Relaxed structures from a DFT study of the etch step (*C)3SiH + HF(g) + HF(g) → (*C)3SiF + HF(g) + H2(g) (HF replacing H, with a second HF as the proton's relay) on 4H-SiC(0001), with one H on each top Si atom

They can include metastable forms, forms that only their symmetry keeps from distorting, and reference structures, such as a clean host or a free molecule. Many lattices were held, and may come from another functional. Learned potentials proposed many of the starting structures, and made any amorphous part.

A slab (48 C, 2 F, 26 H and 48 Si atoms), relaxed in r2SCAN+rVV10 with the first 36 atoms held:
124
Lattice="10.6518 0 0 -5.3259 9.2248 0 0 0 27.5" pbc="T T F"
H 0 0 6
H 5.326 0 6
H 2.663 1.537 6
H 7.989 1.537 6
H 0 3.075 6
H 5.326 3.075 6
H -2.663 4.612 6
H 2.663 4.612 6
H 0 6.15 6
H 5.326 6.15 6
H -2.663 7.687 6
H 2.663 7.687 6
C 0 0 7.098
C 5.326 0 7.098
C 2.663 1.537 7.098
C 7.989 1.537 7.098
C 0 3.075 7.098
C 5.326 3.075 7.098
C -2.663 4.612 7.098
C 2.663 4.612 7.098
C 0 6.15 7.098
C 5.326 6.15 7.098
C -2.663 7.687 7.098
C 2.663 7.687 7.098
Si 3.551 0 7.729
Si 8.877 0 7.729
Si 0.888 1.537 7.729
Si 6.214 1.537 7.729
Si -1.775 3.075 7.729
Si 3.551 3.075 7.729
Si 0.888 4.612 7.729
Si 6.213 4.612 7.729
Si -1.775 6.15 7.729
Si 3.551 6.15 7.729
Si -4.438 7.687 7.729
Si 0.888 7.687 7.729
C 3.551 0 9.615
C 8.877 0 9.615
C 0.888 1.537 9.615
C 6.213 1.537 9.615
C -1.775 3.075 9.615
C 3.55 3.075 9.615
C 0.888 4.612 9.615
C 6.213 4.612 9.615
C -1.775 6.15 9.615
C 3.55 6.15 9.615
C -4.438 7.687 9.615
C 0.888 7.687 9.615
Si 0 0 10.244
Si 5.326 0 10.244
Si 2.663 1.537 10.244
Si 7.989 1.537 10.243
Si 0.001 3.075 10.243
Si 5.326 3.075 10.243
Si -2.663 4.612 10.243
Si 2.663 4.612 10.244
Si 0 6.15 10.243
Si 5.326 6.15 10.243
Si -2.663 7.688 10.243
Si 2.663 7.687 10.244
C 0 0 12.125
C 5.326 0 12.126
C 2.663 1.538 12.126
C 7.989 1.537 12.125
C 0.001 3.075 12.125
C 5.326 3.075 12.126
C -2.663 4.613 12.126
C 2.663 4.612 12.126
C 0.001 6.15 12.125
C 5.325 6.15 12.125
C -2.663 7.688 12.125
C 2.663 7.687 12.126
Si 1.776 0.001 12.762
Si 7.101 -0.001 12.762
Si -0.887 1.537 12.758
Si 4.438 1.537 12.763
Si 1.776 3.075 12.762
Si 7.1 3.073 12.757
Si -0.885 4.613 12.755
Si 4.438 4.612 12.761
Si -3.552 6.152 12.756
Si 1.776 6.15 12.762
Si -0.887 7.688 12.761
Si 4.438 7.688 12.761
C -0.886 1.536 14.648
C -0.886 4.612 14.649
C -0.888 7.687 14.65
C 1.776 0 14.653
C 7.101 0 14.653
C 4.439 1.537 14.653
C 1.775 3.075 14.654
C 7.101 3.074 14.652
C 4.437 4.613 14.65
C -3.552 6.151 14.651
C 1.775 6.15 14.653
C 4.438 7.687 14.653
Si -2.662 4.613 15.231
Si 0.001 0 15.271
Si 5.325 -0.001 15.28
Si 2.665 1.537 15.276
Si 7.992 1.534 15.269
Si 0 3.071 15.267
Si 5.323 3.075 15.274
Si 2.663 4.613 15.273
Si 5.322 6.149 15.27
Si 0 6.152 15.27
Si -2.661 7.689 15.27
Si 2.662 7.688 15.275
H -2.66 4.638 16.736
H -0.003 0.005 16.76
H 2.664 1.538 16.764
H 8.004 1.543 16.756
H -0.014 3.077 16.758
H 5.331 3.085 16.761
H 2.664 4.613 16.762
H -0.008 6.144 16.759
H 5.329 6.147 16.76
H -2.662 7.68 16.76
H 2.664 7.688 16.763
H -0.005 9.215 16.765
H 8.112 3.83 18.098
F 6.285 1.438 18.837
H 6.924 2.112 18.942
F 8.107 3.361 18.91

A slab (48 C, 2 F, 26 H and 48 Si atoms), relaxed in r2SCAN+rVV10 with the first 36 atoms held:
124
Lattice="10.6518 0 0 -5.3259 9.2248 0 0 0 27.5" pbc="T T F"
H 0 0 6
H 5.326 0 6
H 2.663 1.537 6
H 7.989 1.537 6
H 0 3.075 6
H 5.326 3.075 6
H -2.663 4.612 6
H 2.663 4.612 6
H 0 6.15 6
H 5.326 6.15 6
H -2.663 7.687 6
H 2.663 7.687 6
C 0 0 7.098
C 5.326 0 7.098
C 2.663 1.537 7.098
C 7.989 1.537 7.098
C 0 3.075 7.098
C 5.326 3.075 7.098
C -2.663 4.612 7.098
C 2.663 4.612 7.098
C 0 6.15 7.098
C 5.326 6.15 7.098
C -2.663 7.687 7.098
C 2.663 7.687 7.098
Si 3.551 0 7.729
Si 8.877 0 7.729
Si 0.888 1.537 7.729
Si 6.214 1.537 7.729
Si -1.775 3.075 7.729
Si 3.551 3.075 7.729
Si 0.888 4.612 7.729
Si 6.213 4.612 7.729
Si -1.775 6.15 7.729
Si 3.551 6.15 7.729
Si -4.438 7.687 7.729
Si 0.888 7.687 7.729
C 3.551 0 9.615
C 8.877 0 9.615
C 0.888 1.537 9.615
C 6.213 1.537 9.615
C -1.775 3.075 9.615
C 3.551 3.075 9.615
C 0.888 4.612 9.615
C 6.214 4.612 9.615
C -1.775 6.15 9.615
C 3.551 6.15 9.615
C -4.438 7.687 9.615
C 0.888 7.687 9.615
Si 0 0 10.244
Si 5.326 0 10.244
Si 2.663 1.537 10.244
Si 7.989 1.537 10.243
Si 0.001 3.075 10.243
Si 5.326 3.075 10.243
Si -2.663 4.612 10.243
Si 2.663 4.612 10.244
Si 0.001 6.15 10.243
Si 5.326 6.15 10.243
Si -2.663 7.688 10.243
Si 2.663 7.687 10.244
C 0 0 12.125
C 5.326 -0.001 12.125
C 2.663 1.538 12.125
C 7.989 1.537 12.125
C 0.001 3.075 12.126
C 5.326 3.074 12.126
C -2.663 4.612 12.127
C 2.664 4.612 12.125
C 0.001 6.15 12.126
C 5.326 6.15 12.126
C -2.663 7.688 12.126
C 2.663 7.687 12.125
Si 1.775 0.001 12.761
Si 7.101 -0.001 12.761
Si -0.887 1.537 12.761
Si 4.438 1.537 12.761
Si 1.776 3.075 12.761
Si 7.1 3.072 12.757
Si -0.884 4.612 12.757
Si 4.438 4.612 12.761
Si -3.552 6.153 12.757
Si 1.776 6.15 12.761
Si -0.887 7.688 12.761
Si 4.438 7.688 12.761
C 7.101 0.001 14.649
C 1.776 -0.001 14.651
C -0.887 1.537 14.65
C 4.439 1.538 14.65
C 1.775 3.075 14.651
C 7.103 3.077 14.654
C -0.89 4.612 14.654
C 4.437 4.612 14.651
C -3.549 6.148 14.653
C 1.775 6.15 14.651
C -0.887 7.688 14.651
C 4.439 7.687 14.652
Si -2.663 4.612 15.208
Si 0.001 -0.001 15.273
Si 5.327 0.001 15.273
Si 2.664 1.537 15.271
Si 7.992 1.533 15.275
Si 0.001 3.07 15.273
Si 5.321 3.075 15.275
Si 2.662 4.612 15.273
Si 5.321 6.149 15.273
Si 0.002 6.154 15.273
Si -2.66 7.691 15.273
Si 2.662 7.688 15.271
H 0.001 0 16.762
H 5.327 0.001 16.761
H 2.664 1.537 16.76
H 7.99 1.53 16.761
H 0.003 3.072 16.761
H 5.32 3.072 16.762
F -2.658 4.622 16.833
H 2.662 4.613 16.762
H 0.005 6.153 16.761
H 5.321 6.152 16.761
H -2.663 7.693 16.761
H 2.662 7.689 16.76
H 7.48 3.7 18.271
F 7.148 3.117 18.913
H -1.599 5.784 19.283
H -1.77 5.23 19.751

A slab (48 C, 2 F, 26 H and 48 Si atoms), relaxed in r2SCAN+rVV10 with the first 36 atoms held:
124
Lattice="10.6518 0 0 -5.3259 9.2248 0 0 0 27.5" pbc="T T F"
H 0 0 6
H 5.326 0 6
H 2.663 1.537 6
H 7.989 1.537 6
H 0 3.075 6
H 5.326 3.075 6
H -2.663 4.612 6
H 2.663 4.612 6
H 0 6.15 6
H 5.326 6.15 6
H -2.663 7.687 6
H 2.663 7.687 6
C 0 0 7.098
C 5.326 0 7.098
C 2.663 1.537 7.098
C 7.989 1.537 7.098
C 0 3.075 7.098
C 5.326 3.075 7.098
C -2.663 4.612 7.098
C 2.663 4.612 7.098
C 0 6.15 7.098
C 5.326 6.15 7.098
C -2.663 7.687 7.098
C 2.663 7.687 7.098
Si 3.551 0 7.729
Si 8.877 0 7.729
Si 0.888 1.537 7.729
Si 6.214 1.537 7.729
Si -1.775 3.075 7.729
Si 3.551 3.075 7.729
Si 0.888 4.612 7.729
Si 6.213 4.612 7.729
Si -1.775 6.15 7.729
Si 3.551 6.15 7.729
Si -4.438 7.687 7.729
Si 0.888 7.687 7.729
C 3.551 0 9.615
C 8.877 0 9.615
C 0.888 1.537 9.615
C 6.214 1.537 9.614
C -1.775 3.075 9.615
C 3.55 3.075 9.615
C 0.888 4.612 9.614
C 6.213 4.612 9.615
C 3.551 6.15 9.615
C -1.775 6.15 9.615
C -4.438 7.687 9.615
C 0.888 7.687 9.615
Si 0 0 10.245
Si 5.326 0 10.244
Si 2.663 1.537 10.244
Si 7.989 1.537 10.243
Si 0 3.075 10.243
Si 5.326 3.075 10.242
Si -2.663 4.612 10.242
Si 2.663 4.612 10.244
Si 0 6.15 10.242
Si 5.326 6.15 10.243
Si -2.663 7.688 10.243
Si 2.663 7.687 10.244
C 0 0 12.126
C 5.326 0.001 12.125
C 2.663 1.537 12.126
C 7.989 1.537 12.124
C 0.001 3.075 12.124
C 5.325 3.075 12.124
C -2.663 4.612 12.125
C 2.663 4.612 12.125
C 0.001 6.15 12.124
C 5.325 6.15 12.125
C -2.663 7.688 12.125
C 2.663 7.687 12.126
Si 1.775 0 12.763
Si 7.101 -0.001 12.761
Si -0.888 1.537 12.76
Si 4.438 1.537 12.761
Si 1.776 3.074 12.761
Si 7.1 3.073 12.755
Si -0.886 4.613 12.754
Si 4.438 4.612 12.759
Si 1.776 6.15 12.761
Si -3.552 6.152 12.756
Si -0.887 7.688 12.759
Si 4.438 7.688 12.763
C -0.888 1.538 14.648
C 7.1 3.073 14.649
C -0.886 4.613 14.648
C 4.437 4.612 14.649
C -0.887 7.688 14.649
C 1.775 0 14.654
C 7.102 0 14.652
C 4.439 1.537 14.652
C 1.775 3.074 14.652
C 1.775 6.15 14.652
C -3.551 6.151 14.65
C 4.439 7.687 14.654
Si -2.663 4.612 15.228
Si -0.001 0.002 15.281
Si 5.327 0 15.271
Si 2.663 1.537 15.274
Si 7.992 1.535 15.269
Si 0 3.073 15.268
Si 5.323 3.076 15.268
Si 2.662 4.612 15.271
Si 5.323 6.149 15.271
Si 0.001 6.153 15.267
Si -2.661 7.689 15.27
Si 2.664 7.687 15.274
H -2.651 4.591 16.734
H -0.008 0.013 16.765
H 2.664 1.539 16.763
H 7.99 1.544 16.759
H -0.008 3.085 16.757
H 5.332 3.082 16.758
H 2.666 4.612 16.76
H -0.01 6.148 16.757
H 5.331 6.133 16.759
H -2.653 7.674 16.759
H 2.661 7.686 16.763
H -0.001 9.222 16.76
H -3.025 5.245 18.106
F 6.097 7.85 18.808
H 6.566 7.051 18.932
F -3.218 5.587 18.959

A slab (48 C, 2 F, 26 H and 48 Si atoms), relaxed in r2SCAN+rVV10 with the first 36 atoms held:
124
Lattice="10.6518 0 0 -5.3259 9.2248 0 0 0 27.5" pbc="T T F"
H 0 0 6
H 5.326 0 6
H 2.663 1.537 6
H 7.989 1.537 6
H 0 3.075 6
H 5.326 3.075 6
H -2.663 4.612 6
H 2.663 4.612 6
H 0 6.15 6
H 5.326 6.15 6
H -2.663 7.687 6
H 2.663 7.687 6
C 0 0 7.098
C 5.326 0 7.098
C 2.663 1.537 7.098
C 7.989 1.537 7.098
C 0 3.075 7.098
C 5.326 3.075 7.098
C -2.663 4.612 7.098
C 2.663 4.612 7.098
C 0 6.15 7.098
C 5.326 6.15 7.098
C -2.663 7.687 7.098
C 2.663 7.687 7.098
Si 3.551 0 7.729
Si 8.877 0 7.729
Si 0.888 1.537 7.729
Si 6.214 1.537 7.729
Si -1.775 3.075 7.729
Si 3.551 3.075 7.729
Si 0.888 4.612 7.729
Si 6.213 4.612 7.729
Si -1.775 6.15 7.729
Si 3.551 6.15 7.729
Si -4.438 7.687 7.729
Si 0.888 7.687 7.729
C 3.551 0 9.615
C 8.877 0 9.615
C 0.888 1.537 9.615
C 6.214 1.538 9.615
C -1.775 3.075 9.615
C 3.55 3.075 9.615
C 0.888 4.612 9.615
C 6.213 4.612 9.615
C -1.775 6.15 9.615
C 3.55 6.15 9.615
C -4.438 7.687 9.615
C 0.888 7.688 9.615
Si 0 0 10.244
Si 5.326 0 10.244
Si 2.663 1.537 10.244
Si 7.989 1.537 10.243
Si 0 3.075 10.243
Si 5.325 3.075 10.243
Si -2.663 4.612 10.242
Si 2.663 4.612 10.244
Si 0 6.15 10.243
Si 5.325 6.15 10.243
Si -2.663 7.688 10.243
Si 2.663 7.687 10.244
C 0 0 12.126
C 5.326 0 12.126
C 2.663 1.537 12.126
C 7.989 1.537 12.125
C 0 3.074 12.125
C 5.325 3.075 12.126
C -2.663 4.612 12.125
C 2.663 4.612 12.126
C 5.325 6.15 12.126
C 0 6.15 12.125
C -2.663 7.688 12.125
C 2.663 7.687 12.126
Si 1.776 0.001 12.761
Si 7.101 -0.001 12.762
Si -0.887 1.537 12.76
Si 4.438 1.537 12.762
Si 1.776 3.075 12.762
Si 7.1 3.073 12.755
Si -0.885 4.612 12.756
Si 4.437 4.612 12.763
Si 1.776 6.15 12.761
Si -3.551 6.151 12.755
Si -0.887 7.688 12.761
Si 4.438 7.687 12.762
C 7.101 3.074 14.649
C -3.551 6.151 14.647
C 1.776 -0.001 14.653
C 7.102 0 14.653
C -0.887 1.537 14.652
C 4.438 1.538 14.653
C 1.775 3.074 14.65
C -0.885 4.612 14.651
C 4.436 4.612 14.655
C 1.775 6.15 14.65
C -0.887 7.687 14.652
C 4.439 7.687 14.653
Si -2.663 4.613 15.228
Si 5.326 0.001 15.273
Si 2.663 1.539 15.274
Si 7.99 1.536 15.269
Si 0.002 3.072 15.27
Si 5.323 3.076 15.271
Si 2.659 4.612 15.281
Si 5.324 6.149 15.271
Si 0.003 6.152 15.271
Si -2.661 7.689 15.269
Si 2.663 7.686 15.275
Si -5.325 9.224 15.272
H -2.646 4.616 16.735
H 0 0.001 16.761
H 2.662 1.538 16.763
H 7.987 1.548 16.759
H -0.003 3.077 16.76
H 5.341 3.074 16.76
H 2.648 4.612 16.765
H 0.002 6.145 16.76
H 5.345 6.151 16.76
H -2.665 7.677 16.759
H 2.662 7.686 16.763
H 0 9.224 16.762
H 7.213 4.557 18.084
F 4.167 4.677 18.791
F 6.803 4.516 18.928
H 5.092 4.618 18.91

A slab (48 C, 2 F, 26 H and 48 Si atoms), relaxed in r2SCAN+rVV10 with the first 36 atoms held:
124
Lattice="10.6518 0 0 -5.3259 9.2248 0 0 0 27.5" pbc="T T F"
H 0 0 6
H 5.326 0 6
H 2.663 1.537 6
H 7.989 1.537 6
H 0 3.075 6
H 5.326 3.075 6
H -2.663 4.612 6
H 2.663 4.612 6
H 0 6.15 6
H 5.326 6.15 6
H -2.663 7.687 6
H 2.663 7.687 6
C 0 0 7.098
C 5.326 0 7.098
C 2.663 1.537 7.098
C 7.989 1.537 7.098
C 0 3.075 7.098
C 5.326 3.075 7.098
C -2.663 4.612 7.098
C 2.663 4.612 7.098
C 0 6.15 7.098
C 5.326 6.15 7.098
C -2.663 7.687 7.098
C 2.663 7.687 7.098
Si 3.551 0 7.729
Si 8.877 0 7.729
Si 0.888 1.537 7.729
Si 6.214 1.537 7.729
Si -1.775 3.075 7.729
Si 3.551 3.075 7.729
Si 0.888 4.612 7.729
Si 6.213 4.612 7.729
Si -1.775 6.15 7.729
Si 3.551 6.15 7.729
Si -4.438 7.687 7.729
Si 0.888 7.687 7.729
C 3.551 0 9.615
C 8.877 0 9.615
C 0.888 1.537 9.615
C 6.214 1.537 9.615
C -1.775 3.075 9.615
C 3.55 3.075 9.615
C 0.888 4.612 9.615
C 6.213 4.612 9.615
C -1.775 6.15 9.615
C 3.551 6.15 9.615
C -4.438 7.687 9.615
C 0.888 7.687 9.615
Si 0 0 10.244
Si 5.326 0 10.245
Si 2.663 1.537 10.244
Si 7.989 1.537 10.243
Si 0 3.075 10.243
Si 5.326 3.075 10.243
Si -2.663 4.612 10.242
Si 2.663 4.612 10.244
Si 0 6.15 10.244
Si 5.326 6.15 10.243
Si -2.662 7.688 10.243
Si 2.663 7.687 10.244
C 0 0 12.126
C 5.326 0 12.126
C 2.663 1.537 12.126
C 7.989 1.537 12.125
C 0.001 3.075 12.125
C 5.325 3.075 12.125
C -2.663 4.612 12.125
C 2.663 4.613 12.126
C 5.325 6.15 12.125
C 0 6.15 12.126
C -2.662 7.688 12.126
C 2.663 7.687 12.126
Si 1.776 0 12.762
Si 7.101 -0.001 12.762
Si -0.887 1.537 12.76
Si 4.438 1.537 12.762
Si 1.776 3.075 12.761
Si 7.1 3.073 12.756
Si -0.886 4.612 12.756
Si 4.438 4.612 12.761
Si -3.551 6.151 12.755
Si 1.776 6.15 12.762
Si -0.887 7.688 12.763
Si 4.438 7.688 12.761
C -0.887 4.612 14.649
C -3.551 6.15 14.648
C 1.776 0 14.653
C 7.102 0.001 14.651
C -0.886 1.537 14.651
C 4.438 1.538 14.651
C 1.775 3.075 14.653
C 7.1 3.073 14.65
C 4.438 4.612 14.652
C 1.775 6.15 14.654
C -0.887 7.689 14.655
C 4.438 7.687 14.653
Si -2.663 4.612 15.229
Si 0.001 -0.001 15.272
Si 5.328 0.003 15.282
Si 2.664 1.537 15.274
Si 7.991 1.535 15.269
Si 0.001 3.073 15.269
Si 5.322 3.074 15.27
Si 2.662 4.613 15.273
Si 5.324 6.149 15.269
Si 0 6.152 15.272
Si -2.662 7.689 15.271
Si 2.662 7.689 15.274
H 7.98 4.596 16.735
H 0 0.001 16.761
H 5.333 0.011 16.765
H 2.664 1.537 16.763
H 7.993 1.545 16.759
H -0.007 3.081 16.759
H 5.329 3.075 16.76
H 2.664 4.612 16.762
H -0.009 6.136 16.761
H 5.336 6.146 16.759
H -2.675 7.673 16.76
H 2.663 7.689 16.763
H -2.31 5.268 18.12
F -0.84 7.919 18.81
H -1.294 7.111 18.934
F -2.121 5.623 18.968
